Relaxed structures from a DFT study of interstitial Cl in amorphous Ga-Zn oxide (Ga:Zn = 1:1)

They can include metastable forms and reference structures, such as a clean host or a free molecule. Learned potentials proposed many of the starting structures, and made any amorphous part.

A periodic cell (ClGa36O90Zn36, charge -1), relaxed in r2SCAN:
163
Lattice="12.65 0 0 0 12.65 0 0 0 12.65" pbc="T T T"
O 7.92 2.629 0.087
O 5.222 3.29 0.106
O 7.947 7.19 0.1
O 7.262 9.975 0.099
O 5.722 0.367 0.315
Zn 10.693 0.154 0.391
Ga 9.604 3.379 0.446
O 10.241 9.25 0.389
Ga 6.57 8.326 0.59
O 11.17 6.523 0.701
Ga 3.991 12.36 0.651
Ga 6.352 2.042 0.796
O 10.774 2.03 0.925
O 4.299 10.55 0.904
Zn 7.06 11.74 0.908
O 2.371 3.157 1.008
Ga 3.958 4.218 1.1
Zn 9.582 7.527 1.096
Zn 2.59 9.525 1.161
Zn 11.78 9.934 1.219
O 0.961 10.667 1.231
O 1.157 5.979 1.25
O 4.023 5.941 1.84
O 9.606 4.52 1.855
Ga 12.121 5.646 1.995
O 11.372 11.899 2.011
O 0.762 1.227 2.195
O 3.565 0.481 2.269
Ga 11.822 2.22 2.41
O 6.217 8.335 2.401
Ga 0.56 12.067 2.396
Ga 2.621 2.059 2.492
Ga 2.392 6.494 2.475
O 6.612 1.96 2.638
O 4.285 3.276 2.732
O 2.374 8.33 2.664
O 12.367 3.96 2.756
O 6.533 11.734 2.832
Zn 5.499 6.594 2.934
O 9.156 7.213 2.994
O 6.743 5.104 3.062
Ga 8.601 5.335 3.139
O 11.698 9.238 3.095
Zn 5.352 10.073 3.103
Zn 5.278 0.55 3.227
Zn 10.499 10.99 3.455
O 11.894 6.507 3.644
O 8.921 10.017 3.639
Ga 5.884 3.52 3.671
Zn 0.902 9.299 3.739
Ga 10.691 7.896 3.901
Zn 7.758 8.457 3.945
O 10.892 2.136 4.025
O 1.059 11.288 3.999
O 9.092 0.129 4.059
Zn 8.117 1.695 4.067
O 2.057 5.633 4.102
Zn 1.076 3.911 4.228
O 3.804 10.245 4.23
O 2.145 2.357 4.264
Ga 7.77 11.338 4.285
Zn 10.993 4.033 4.646
Zn 3.357 8.458 4.62
O 9.327 4.866 4.745
O 6.569 9.861 4.726
O 4.647 6.949 4.755
O 4.439 0.734 5.024
O 7.105 2.947 4.973
Ga 10.662 0.748 5.24
Zn 0.502 6.481 5.197
O 11.19 11.567 5.206
Zn 3.539 5.402 5.348
O 1.517 8.257 5.303
O 4.635 3.771 5.353
O 7.565 7.193 5.403
Ga 3.534 2.295 5.46
Zn 3.45 11.582 5.489
O 12.57 4.481 5.67
O 10.605 8.351 5.691
Ga 0.389 11.796 5.653
O 12.509 0.976 6.032
O 7.345 12.148 5.996
Ga 5.939 6.958 6.139
Zn 8.441 5.649 6.266
Zn 5.691 0.322 6.482
Zn 6.144 9.976 6.523
Zn 6.25 3.459 6.636
Zn 10.818 10.138 6.598
O 2.011 12.27 6.596
O 9.713 1.185 6.762
O 2.615 2.5 7.108
O 6.486 5.388 7.076
O 0.195 10.435 7.07
O 4.761 11.279 7.056
Ga 1.241 1.242 7.222
O 3.115 5.635 7.207
O 12.543 6.84 7.172
Zn 0.983 8.547 7.15
Ga 10.756 7.332 7.265
O 5.184 8.152 7.32
Ga 8.572 12.474 7.338
Zn 12.645 4.865 7.542
O 5.747 1.861 7.574
O 9.755 5.89 7.635
O 9.514 10.976 7.692
Ga 2.997 4.078 8.225
Zn 3.503 7.262 8.226
O 7.089 9.825 8.168
Zn 10.367 2.124 8.312
Cl 8.343 3.391 8.415
O 10.451 8.711 8.443
Ga 1.133 11.265 8.521
O 2.152 8.559 8.65
O 0.561 0.456 8.797
O 11.421 3.736 8.792
Ga 8.784 9.56 8.805
O 1.312 4.257 8.865
Ga 4.494 11.174 8.862
O 7.855 0.274 8.997
Zn 6.033 5.35 8.974
Ga 6.05 8.514 9.089
Ga 6.295 1.242 9.212
O 4.521 4.151 9.213
O 2.758 11.591 9.286
Zn 9.967 4.956 9.394
O 4.997 6.936 9.605
O 5.099 0.002 9.795
O 10.482 0.958 9.819
O 7.728 8.075 9.818
O 4.929 9.743 9.908
O 0.422 10.348 9.965
Ga 0.092 3.731 10.134
Zn 11.347 9.461 10.062
Zn 3.271 0.53 10.279
Ga 12.177 0.707 10.379
Ga 1.505 8.623 10.435
O 9.512 10.356 10.401
Zn 9.108 12.423 10.407
O 6.3 2.548 10.497
O 7.153 5.251 10.606
O 9.995 6.499 10.598
O 3.104 2.361 10.657
Ga 4.568 3.402 10.946
Ga 8.204 6.742 10.972
O 2.422 7.066 10.972
O 12.405 8.08 10.966
O 0.276 2.225 11.108
Ga 7.763 3.533 11.06
O 9.581 3.851 11.272
O 12.646 5.098 11.334
Ga 4.192 6.705 11.27
Ga 11.563 6.58 11.558
Zn 4.322 9.728 11.708
O 2.346 9.642 11.802
Zn 1.169 11.249 11.846
O 12.112 12.217 11.795
O 3.692 4.997 11.872
Zn 1.718 5.627 12.059
O 2.578 0.08 12.164
Zn 1.891 2.037 12.176
Ga 8.998 10.241 12.186
O 5.041 7.958 12.304
O 8.916 12.111 12.445

A periodic cell (ClGa36O90Zn36, charge -1), relaxed in HSE06:
163
Lattice="12.65 0 0 0 12.65 0 0 0 12.65" pbc="T T T"
O 7.911 2.626 0.081
O 5.221 3.291 0.099
O 7.943 7.197 0.096
O 7.27 9.973 0.109
O 5.719 0.368 0.326
Zn 10.698 0.155 0.392
Ga 9.591 3.372 0.446
O 10.24 9.247 0.384
Ga 6.57 8.329 0.593
Ga 3.99 12.359 0.65
O 11.172 6.506 0.696
Ga 6.347 2.045 0.79
O 10.764 2.031 0.937
O 4.29 10.556 0.884
Zn 7.053 11.734 0.912
O 2.378 3.146 1.008
Ga 3.961 4.209 1.101
Zn 9.584 7.519 1.089
Zn 2.588 9.536 1.165
Zn 11.768 9.935 1.237
O 0.957 10.672 1.235
O 1.161 5.975 1.258
O 9.572 4.515 1.846
O 4.017 5.924 1.853
Ga 12.128 5.654 1.996
O 11.368 11.889 2.012
O 0.751 1.224 2.208
O 3.562 0.481 2.262
Ga 11.818 2.222 2.414
O 6.218 8.33 2.401
Ga 0.55 12.065 2.399
Ga 2.621 2.052 2.489
Ga 2.393 6.492 2.479
O 6.62 1.96 2.625
O 4.3 3.257 2.721
O 2.369 8.325 2.662
O 12.351 3.965 2.752
O 6.534 11.735 2.843
Zn 5.496 6.591 2.938
O 9.165 7.213 2.992
O 6.742 5.104 3.065
Ga 8.597 5.34 3.136
O 11.693 9.239 3.104
Zn 5.37 10.067 3.135
Zn 5.278 0.558 3.216
Zn 10.498 11.001 3.475
O 11.896 6.517 3.637
O 8.921 10.025 3.648
Ga 5.889 3.518 3.663
Zn 0.9 9.301 3.74
Ga 10.69 7.898 3.903
Zn 8.127 1.701 4.031
O 10.894 2.132 4.03
Zn 7.766 8.462 3.951
O 1.044 11.289 3.999
O 9.097 0.13 4.073
O 2.057 5.635 4.105
Zn 1.067 3.919 4.221
O 3.811 10.235 4.241
O 2.153 2.376 4.251
Ga 7.774 11.342 4.293
Zn 10.986 4.033 4.64
Zn 3.346 8.452 4.622
O 9.32 4.865 4.736
O 6.583 9.866 4.742
O 4.647 6.949 4.763
O 4.444 0.741 5.02
O 7.101 2.935 4.958
Zn 0.498 6.483 5.195
O 11.195 11.576 5.221
Ga 10.668 0.753 5.253
O 4.632 3.767 5.339
O 1.511 8.258 5.305
Ga 3.533 2.295 5.449
Zn 3.542 5.401 5.35
O 7.556 7.19 5.399
Zn 3.464 11.586 5.492
O 12.561 4.485 5.663
O 10.601 8.353 5.69
Ga 0.393 11.802 5.657
O 12.517 0.977 6.037
O 7.354 12.151 6.002
Ga 5.94 6.955 6.142
Zn 8.439 5.652 6.259
Zn 5.699 0.33 6.475
Zn 6.148 9.98 6.536
Zn 6.25 3.455 6.617
Zn 10.82 10.145 6.607
O 2.013 12.273 6.581
O 9.722 1.181 6.773
O 2.618 2.495 7.098
O 6.481 5.384 7.074
O 0.203 10.443 7.077
O 4.77 11.287 7.058
Ga 1.252 1.232 7.221
O 3.12 5.631 7.21
O 12.53 6.842 7.168
Zn 0.977 8.546 7.153
Ga 10.749 7.338 7.26
O 5.196 8.145 7.328
Ga 8.577 12.476 7.342
Zn 12.633 4.866 7.535
O 5.761 1.863 7.573
O 9.746 5.904 7.63
O 9.509 10.977 7.698
Ga 2.993 4.074 8.217
Zn 3.51 7.259 8.236
O 7.096 9.817 8.175
Zn 10.356 2.128 8.33
Cl 8.341 3.396 8.414
O 10.445 8.713 8.439
Ga 1.126 11.265 8.534
O 2.141 8.54 8.655
O 0.565 0.455 8.795
O 11.415 3.748 8.795
O 1.306 4.238 8.844
Ga 8.786 9.562 8.811
Ga 4.495 11.178 8.858
O 7.861 0.283 8.997
Zn 6.024 5.347 8.975
Ga 6.053 8.516 9.094
Ga 6.302 1.248 9.21
O 4.506 4.155 9.216
O 2.76 11.596 9.267
Zn 9.953 4.962 9.384
O 5.001 6.94 9.614
O 5.106 0.005 9.781
O 10.491 0.951 9.821
O 7.726 8.075 9.822
O 4.931 9.749 9.901
O 0.42 10.343 9.968
Ga 0.091 3.739 10.123
Zn 11.346 9.45 10.059
Zn 3.287 0.524 10.284
Ga 12.185 0.715 10.377
Ga 1.501 8.614 10.437
O 9.509 10.348 10.406
Zn 9.115 12.416 10.403
O 6.299 2.559 10.487
O 7.161 5.253 10.6
O 9.989 6.488 10.607
O 3.112 2.357 10.658
Ga 4.564 3.406 10.943
Ga 8.2 6.745 10.974
O 2.432 7.07 10.982
O 12.403 8.066 10.958
O 0.281 2.235 11.092
Ga 7.758 3.539 11.063
O 9.571 3.841 11.278
O 0.008 5.106 11.317
Ga 4.197 6.704 11.275
Ga 11.561 6.57 11.553
Zn 4.309 9.714 11.699
O 2.336 9.634 11.8
O 12.124 12.234 11.794
O 3.7 5.001 11.877
Zn 1.171 11.248 11.853
Zn 1.722 5.635 12.063
O 2.586 0.079 12.158
Zn 1.894 2.037 12.165
Ga 8.999 10.241 12.189
O 5.046 7.955 12.306
O 8.924 12.104 12.443
